Relaxed surfaces of Pd7GaAs2 (I4/mmm)

Miller indices refer to the conventional cell with roughly a = 4.0 Å, c = 20.4 Å. A slab's termination, or an adsorbate's site, needn't be the most stable one. Unless it was free, the lattice is the bulk crystal's, which may come from another functional.

A (001) slab (4 As, 2 Ga and 14 Pd atoms), relaxed in RPBE with the first 8 atoms held:
20
Lattice="5.7117 0 0 0 5.7117 0 0 0 22.8901" pbc="T T F"
Pd 1.428 1.428 10.303
Pd 4.284 1.428 10.303
Pd 1.428 4.284 10.303
Pd 4.284 4.284 10.303
Ga 0 0 12.265
Pd 2.856 0 12.265
Pd 0 2.856 12.265
Ga 2.856 2.856 12.265
Pd 4.698 1.014 7.37
Pd 1.842 1.842 7.37
Pd 3.87 3.87 7.37
Pd 1.014 4.698 7.37
As 2.856 0 8.678
As 0 2.856 8.678
Pd 4.344 1.368 14.233
Pd 1.488 1.488 14.233
Pd 4.224 4.224 14.233
Pd 1.368 4.344 14.233
As 2.856 0 15.674
As 0 2.856 15.674

A (001) slab (4 As, 2 Ga and 14 Pd atoms), relaxed in RPBE with the first 10 atoms held:
20
Lattice="5.7117 0 0 0 5.7117 0 0 0 22.8901" pbc="T T F"
Pd 4.698 1.014 6.12
Pd 1.842 1.842 6.12
Pd 3.87 3.87 6.12
Pd 1.014 4.698 6.12
As 2.856 0 7.428
As 0 2.856 7.428
Pd 1.428 1.428 9.053
Pd 4.284 1.428 9.053
Pd 1.428 4.284 9.053
Pd 4.284 4.284 9.053
Ga 0 0 10.831
Ga 2.856 2.856 10.831
Pd 2.856 0 11.084
Pd 0 2.856 11.084
Pd 4.688 1.023 13.035
Pd 1.833 1.833 13.035
Pd 3.879 3.879 13.035
Pd 1.023 4.688 13.035
As 2.856 0 14.323
As 0 2.856 14.323

A (001) slab (4 As, 2 Ga and 14 Pd atoms), relaxed in RPBE with the first 10 atoms held:
20
Lattice="5.7117 0 0 0 5.7117 0 0 0 22.8901" pbc="T T F"
As 2.856 0 5.966
As 0 2.856 5.966
Pd 4.344 1.368 7.407
Pd 1.488 1.488 7.407
Pd 4.224 4.224 7.407
Pd 1.368 4.344 7.407
Ga 0 0 9.375
Pd 2.856 0 9.375
Pd 0 2.856 9.375
Ga 2.856 2.856 9.375
Pd 1.105 1.105 11.394
Pd 3.961 1.751 11.394
Pd 1.751 3.961 11.394
Pd 4.607 4.607 11.394
As 2.856 0 12.927
As 0 2.856 12.927
Pd 4.728 0.984 14.179
Pd 1.872 1.872 14.179
Pd 3.84 3.84 14.179
Pd 0.984 4.728 14.179

A (001) slab with C added as an adsorbate (8 As, 1 C, 4 Ga and 28 Pd atoms), relaxed in RPBE with the first 20 atoms held:
41
Lattice="5.7117 5.7117 0 -5.7117 5.7117 0 0 0 22.8901" pbc="T T F"
As 0 2.856 5.966
As -2.856 5.712 5.966
As 2.856 5.712 5.966
As 0 8.568 5.966
Pd -1.368 1.368 7.407
Pd 1.488 1.488 7.407
Pd -1.488 4.224 7.407
Pd 4.224 4.224 7.407
Pd -4.344 4.344 7.407
Pd 1.368 4.344 7.407
Pd -1.368 7.08 7.407
Pd 1.488 7.2 7.407
Ga 0 0 9.375
Ga -2.856 2.856 9.375
Pd 0 2.856 9.375
Ga 2.856 2.856 9.375
Pd -2.856 5.712 9.375
Ga 0 5.712 9.375
Pd 2.856 5.712 9.375
Pd 0 8.568 9.375
Pd -1.772 1.772 11.371
Pd -3.924 3.924 11.407
Pd 1.779 3.933 11.448
Pd -1.078 4.639 11.396
Pd 1.073 6.789 11.396
Pd -1.779 7.49 11.42
Pd -4.617 6.764 11.469
Pd -1.052 10.328 11.469
As -0.025 2.857 12.861
As -2.82 5.662 12.94
As 2.855 5.736 12.861
As 0.049 8.532 12.94
Pd -0.947 0.947 14.093
Pd -0.884 6.596 14.119
Pd -1.795 3.814 14.206
Pd -4.673 4.674 14.215
Pd 1.899 7.508 14.206
Pd -3.892 7.518 14.337
Pd -1.806 9.604 14.337
Pd 1.166 4.546 14.519
C 2.409 3.303 15.352

A (001) slab with C added as an adsorbate (8 As, 1 C, 4 Ga and 28 Pd atoms), relaxed in RPBE with the first 20 atoms held:
41
Lattice="5.7117 5.7117 0 -5.7117 5.7117 0 0 0 22.8901" pbc="T T F"
As 0 2.856 5.966
As -2.856 5.712 5.966
As 2.856 5.712 5.966
As 0 8.568 5.966
Pd -1.368 1.368 7.407
Pd 1.488 1.488 7.407
Pd -1.488 4.224 7.407
Pd 4.224 4.224 7.407
Pd -4.344 4.344 7.407
Pd 1.368 4.344 7.407
Pd -1.368 7.08 7.407
Pd 1.488 7.2 7.407
Ga 0 0 9.375
Ga -2.856 2.856 9.375
Pd 0 2.856 9.375
Ga 2.856 2.856 9.375
Pd -2.856 5.712 9.375
Ga 0 5.712 9.375
Pd 2.856 5.712 9.375
Pd 0 8.568 9.375
Pd -1.416 1.415 11.302
Pd -4.296 4.296 11.302
Pd -1.438 4.273 11.302
Pd 1.439 7.15 11.303
Pd 1.438 1.438 11.357
Pd 1.417 4.295 11.359
Pd 4.274 4.274 11.357
Pd -1.417 7.129 11.359
As -0.04 2.855 12.903
As -2.857 5.671 12.903
As 2.857 5.752 12.904
As 0.04 8.569 12.904
Pd -1.406 1.406 14.344
Pd -4.306 4.306 14.344
Pd -1.397 4.315 14.342
Pd 1.397 7.109 14.343
Pd 1.487 1.487 14.449
Pd 1.49 4.222 14.441
Pd 4.226 4.226 14.448
Pd -1.489 7.201 14.441
C 2.857 2.857 15.035

A (001) slab (8 As, 4 Ga and 28 Pd atoms), relaxed in RPBE with the first 20 atoms held:
40
Lattice="5.7117 5.7117 0 -5.7117 5.7117 0 0 0 22.8901" pbc="T T F"
As 0 2.856 5.966
As -2.856 5.712 5.966
As 2.856 5.712 5.966
As 0 8.568 5.966
Pd -1.368 1.368 7.407
Pd 1.488 1.488 7.407
Pd -1.488 4.224 7.407
Pd 4.224 4.224 7.407
Pd -4.344 4.344 7.407
Pd 1.368 4.344 7.407
Pd -1.368 7.08 7.407
Pd 1.488 7.2 7.407
Ga 0 0 9.375
Ga -2.856 2.856 9.375
Pd 0 2.856 9.375
Ga 2.856 2.856 9.375
Pd -2.856 5.712 9.375
Ga 0 5.712 9.375
Pd 2.856 5.712 9.375
Pd 0 8.568 9.375
Pd -1.083 1.083 11.407
Pd 1.773 1.773 11.407
Pd -1.773 3.939 11.407
Pd 3.939 3.939 11.407
Pd -4.629 4.629 11.407
Pd 1.083 4.629 11.407
Pd -1.083 6.795 11.407
Pd 1.773 7.484 11.407
As 0 2.856 12.931
As -2.856 5.712 12.931
As 2.856 5.712 12.931
As 0 8.568 12.931
Pd 0.984 0.984 14.186
Pd -1.872 1.872 14.186
Pd -3.839 3.84 14.186
Pd 1.872 3.84 14.186
Pd -0.983 4.728 14.186
Pd 4.728 4.728 14.186
Pd 0.984 6.696 14.186
Pd -1.872 7.584 14.186

A (001) slab with CH3 added as an adsorbate (8 As, 1 C, 4 Ga, 3 H and 28 Pd atoms), relaxed in RPBE with the first 20 atoms held:
44
Lattice="5.7117 5.7117 0 -5.7117 5.7117 0 0 0 22.8901" pbc="T T F"
Pd -1.014 1.014 6.12
Pd 1.842 1.842 6.12
Pd -1.842 3.87 6.12
Pd 3.87 3.87 6.12
Pd -4.698 4.698 6.12
Pd 1.014 4.698 6.12
Pd -1.014 6.726 6.12
Pd 1.842 7.554 6.12
As 0 2.856 7.428
As -2.856 5.712 7.428
As 2.856 5.712 7.428
As 0 8.568 7.428
Pd -1.428 1.428 9.053
Pd 1.428 1.428 9.053
Pd -4.284 4.284 9.053
Pd -1.428 4.284 9.053
Pd 1.428 4.284 9.053
Pd 4.284 4.284 9.053
Pd -1.428 7.14 9.053
Pd 1.428 7.14 9.053
Ga -0.004 5.728 10.828
Ga -2.84 8.571 10.828
Ga 2.84 8.564 10.829
Ga 0.003 11.408 10.828
Pd 0 2.857 11.06
Pd -2.856 5.711 11.088
Pd 2.854 5.712 11.088
Pd 0 8.568 11.092
Pd -1.844 3.899 13.035
Pd 3.885 3.893 13.049
Pd -4.677 4.681 13.05
Pd 1.042 4.7 13.036
Pd 4.666 6.726 13.035
Pd -3.87 7.523 13.036
Pd -1.038 6.744 13.05
Pd 1.824 7.532 13.051
As 0.001 2.856 14.254
As -0.001 8.568 14.344
As -2.858 5.712 14.37
As 2.854 5.711 14.37
C 0.012 2.859 16.253
H -0.212 1.843 16.595
H 1.008 3.173 16.584
H -0.753 3.564 16.595

A (001) slab with CH3 added as an adsorbate (8 As, 1 C, 4 Ga, 3 H and 28 Pd atoms), relaxed in RPBE with the first 20 atoms held:
44
Lattice="5.7117 5.7117 0 -5.7117 5.7117 0 0 0 22.8901" pbc="T T F"
As 0 2.856 5.966
As -2.856 5.712 5.966
As 2.856 5.712 5.966
As 0 8.568 5.966
Pd -1.368 1.368 7.407
Pd 1.488 1.488 7.407
Pd -1.488 4.224 7.407
Pd 4.224 4.224 7.407
Pd -4.344 4.344 7.407
Pd 1.368 4.344 7.407
Pd -1.368 7.08 7.407
Pd 1.488 7.2 7.407
Ga 0 0 9.375
Ga -2.856 2.856 9.375
Pd 0 2.856 9.375
Ga 2.856 2.856 9.375
Pd -2.856 5.712 9.375
Ga 0 5.712 9.375
Pd 2.856 5.712 9.375
Pd 0 8.568 9.375
Pd 1.078 1.078 11.398
Pd -1.765 1.768 11.388
Pd -3.943 3.946 11.388
Pd 1.769 3.922 11.413
Pd -1.072 4.639 11.42
Pd 4.628 4.628 11.413
Pd -1.79 7.481 11.413
Pd 1.1 6.812 11.452
As -0.025 2.827 12.923
As -2.885 5.686 12.923
As 2.828 5.7 12.919
As -0.012 8.54 12.919
Pd 3.77 3.77 14.098
Pd 1.815 1.815 14.195
Pd -1.918 3.794 14.158
Pd 0.948 4.692 14.162
Pd -1.02 6.66 14.163
Pd 4.694 6.658 14.169
Pd 0.946 10.406 14.169
Pd 1.824 7.535 14.336
C 1.928 7.639 16.435
H 2.684 8.372 16.739
H 2.192 6.635 16.782
H 0.932 7.934 16.781

A (001) slab (8 As, 4 Ga and 28 Pd atoms), relaxed in RPBE with the first 20 atoms held:
40
Lattice="5.7117 5.7117 0 -5.7117 5.7117 0 0 0 22.8901" pbc="T T F"
Pd -1.014 1.014 6.12
Pd 1.842 1.842 6.12
Pd -1.842 3.87 6.12
Pd 3.87 3.87 6.12
Pd -4.698 4.698 6.12
Pd 1.014 4.698 6.12
Pd -1.014 6.726 6.12
Pd 1.842 7.554 6.12
As 0 2.856 7.428
As -2.856 5.712 7.428
As 2.856 5.712 7.428
As 0 8.568 7.428
Pd -1.428 1.428 9.053
Pd 1.428 1.428 9.053
Pd -4.284 4.284 9.053
Pd -1.428 4.284 9.053
Pd 1.428 4.284 9.053
Pd 4.284 4.284 9.053
Pd -1.428 7.14 9.053
Pd 1.428 7.14 9.053
Ga -0.001 0.001 10.829
Ga -2.855 2.857 10.829
Ga 2.855 2.855 10.829
Ga 0.001 5.711 10.829
Pd 0 2.855 11.088
Pd -2.856 5.711 11.088
Pd 2.856 5.712 11.088
Pd 0 8.568 11.088
Pd -1.019 1.02 13.045
Pd 1.836 1.836 13.045
Pd -1.835 3.874 13.045
Pd 3.873 3.872 13.044
Pd -4.695 4.695 13.044
Pd 1.019 4.691 13.045
Pd -1.016 6.728 13.044
Pd 1.839 7.551 13.044
As 0.001 2.855 14.336
As -2.856 5.711 14.331
As 2.856 5.711 14.331
As 0 8.567 14.331

A (001) slab (8 As, 4 Ga and 28 Pd atoms), relaxed in r2SCAN with the first 20 atoms held:
40
Lattice="5.6087 0 0 0 5.6087 0 0 0 32.8448" pbc="T T F"
Ga 0 0 12.186
Pd 2.804 0 12.186
Pd 0 2.804 12.186
Ga 2.804 2.804 12.186
Pd 1.402 1.402 14.102
Pd 4.206 1.402 14.102
Pd 1.402 4.206 14.102
Pd 4.206 4.206 14.102
As 2.804 0 15.613
As 0 2.804 15.613
Pd 1.402 1.402 17.231
Pd 4.206 1.402 17.231
Pd 1.402 4.206 17.231
Pd 4.206 4.206 17.231
As 0 0 18.849
As 2.804 2.804 18.849
Pd 1.402 1.402 20.361
Pd 4.206 1.402 20.361
Pd 1.402 4.206 20.361
Pd 4.206 4.206 20.361
Pd 4.646 0.962 7.454
Pd 1.842 1.842 7.454
Pd 3.767 3.767 7.454
Pd 0.962 4.646 7.454
As 2.804 0 8.68
As 0 2.804 8.68
Pd 1.115 1.115 10.234
Pd 3.92 1.689 10.234
Pd 1.689 3.92 10.234
Pd 4.493 4.493 10.234
Pd 0 0 22.276
Ga 2.804 0 22.305
Ga 0 2.804 22.305
Pd 2.804 2.804 22.276
Pd 1.402 1.402 24.203
Pd 4.206 1.402 24.203
Pd 1.402 4.206 24.203
Pd 4.207 4.207 24.203
As 0 0 25.639
As 2.804 2.804 25.639

A (101) slab (6 As, 3 Ga and 21 Pd atoms), relaxed in r2SCAN with the first 10 atoms held:
30
Lattice="3.9659 0 0 -1.983 10.2844 0 0 0 25.3511" pbc="T T F"
Pd 0 3.804 11.032
As 1.983 5.392 11.343
Pd 0 6.875 11.635
Pd 1.983 8.755 12.004
Pd 1.983 0.351 12.374
As 0 1.834 12.665
Pd 1.983 3.422 12.977
Pd 1.983 6.492 13.581
Ga 0 8.373 13.95
Pd 1.983 10.253 14.32
Pd 0 4.83 7.386
As 1.983 6.254 7.395
Pd 0 7.632 7.773
Pd 1.983 9.522 8.311
Pd 1.983 1.213 8.575
As 0 2.641 8.666
Pd 1.983 4.145 9.089
Pd 1.983 7.196 9.691
Ga 0 9.135 10.02
Pd 0 0.83 10.468
Pd 0 3.013 14.933
As 1.983 4.547 15.378
Pd 0 6.018 15.486
Pd 1.983 7.986 15.729
Pd 0 9.857 16.282
As 0 0.961 16.736
Pd 1.983 2.402 16.702
Pd 1.983 5.963 17.485
Ga 0 7.58 17.636
Pd 1.983 9.1 18.14

A (116) slab (10 As, 5 Ga and 35 Pd atoms), relaxed in r2SCAN:
50
Lattice="5.6087 0 0 0 13.1383 0 0 0 23.196" pbc="T T F"
As 0 0.037 7.127
As 0 8.826 7.195
Pd 2.804 4.45 7.275
Pd 1.335 10.993 7.326
Pd 4.274 10.993 7.326
Pd 1.393 2.167 7.403
Pd 4.215 2.167 7.403
Ga 0 4.405 7.44
Pd 1.337 6.739 7.573
Pd 4.271 6.739 7.573
Pd 1.407 0.044 9.204
Pd 4.202 0.044 9.204
As 2.804 11.138 9.231
Pd 1.397 8.988 9.345
Pd 4.212 8.988 9.345
As 2.804 6.837 9.492
Ga 2.804 2.378 9.614
Pd 1.417 4.718 9.638
Pd 4.192 4.718 9.638
Pd 0 2.326 9.735
Pd 1.418 11.269 11.269
Pd 4.191 11.269 11.269
As 0 9.254 11.514
Ga 0 0.568 11.598
Pd 2.804 0.568 11.598
Pd 1.403 7.137 11.598
Pd 4.206 7.137 11.598
As 0 5.021 11.682
Pd 1.418 3.006 11.927
Pd 4.191 3.006 11.927
Pd 0 11.949 13.461
Pd 1.417 9.557 13.558
Pd 4.192 9.557 13.558
Ga 2.804 11.897 13.582
As 2.804 7.437 13.704
Pd 1.397 5.287 13.851
Pd 4.212 5.287 13.851
Pd 1.407 1.093 13.993
Pd 4.202 1.093 13.993
As 2.804 3.137 13.965
Pd 1.337 7.536 15.623
Pd 4.271 7.536 15.623
Ga 0 9.87 15.756
Pd 1.393 12.107 15.793
Pd 4.215 12.107 15.793
Pd 1.335 3.282 15.87
Pd 4.274 3.282 15.87
Pd 2.804 9.825 15.921
As 0 5.449 16.001
As 0 1.1 16.069

A (103) slab (6 As, 3 Ga and 21 Pd atoms), relaxed in r2SCAN with the first 10 atoms held:
30
Lattice="3.9659 0 0 -1.983 11.7144 0 0 0 23.7943" pbc="T T F"
Pd 1.983 3.015 10.556
Pd 1.983 11.026 10.675
Pd 0 7.323 10.794
As 1.983 0.706 11.497
Ga 0 4.665 11.53
As 1.983 8.625 11.562
Pd 0 2.008 12.265
Pd 0 10.019 12.384
Pd 1.983 6.316 12.503
Pd 1.983 3.658 13.238
Pd 1.983 5.477 7.309
Pd 0 1.526 7.648
Pd 0.001 9.413 7.59
As 1.983 2.937 7.993
As 1.984 10.704 8.105
Ga 0 6.802 8.219
Pd 0 4.137 8.804
Pd 1.983 0.292 8.98
Pd 1.983 8.27 9.03
Pd 1.983 5.652 9.945
Pd 1.982 0.919 13.9
Pd 1.983 9.078 14.089
Pd 0 5.278 14.225
Ga 0 2.618 14.94
As 1.983 6.523 15.048
As -0.001 10.347 15.008
Pd 0 7.874 15.468
Pd 1.983 11.655 15.552
Pd 1.983 4.191 15.858
Pd 1.983 1.623 16.454
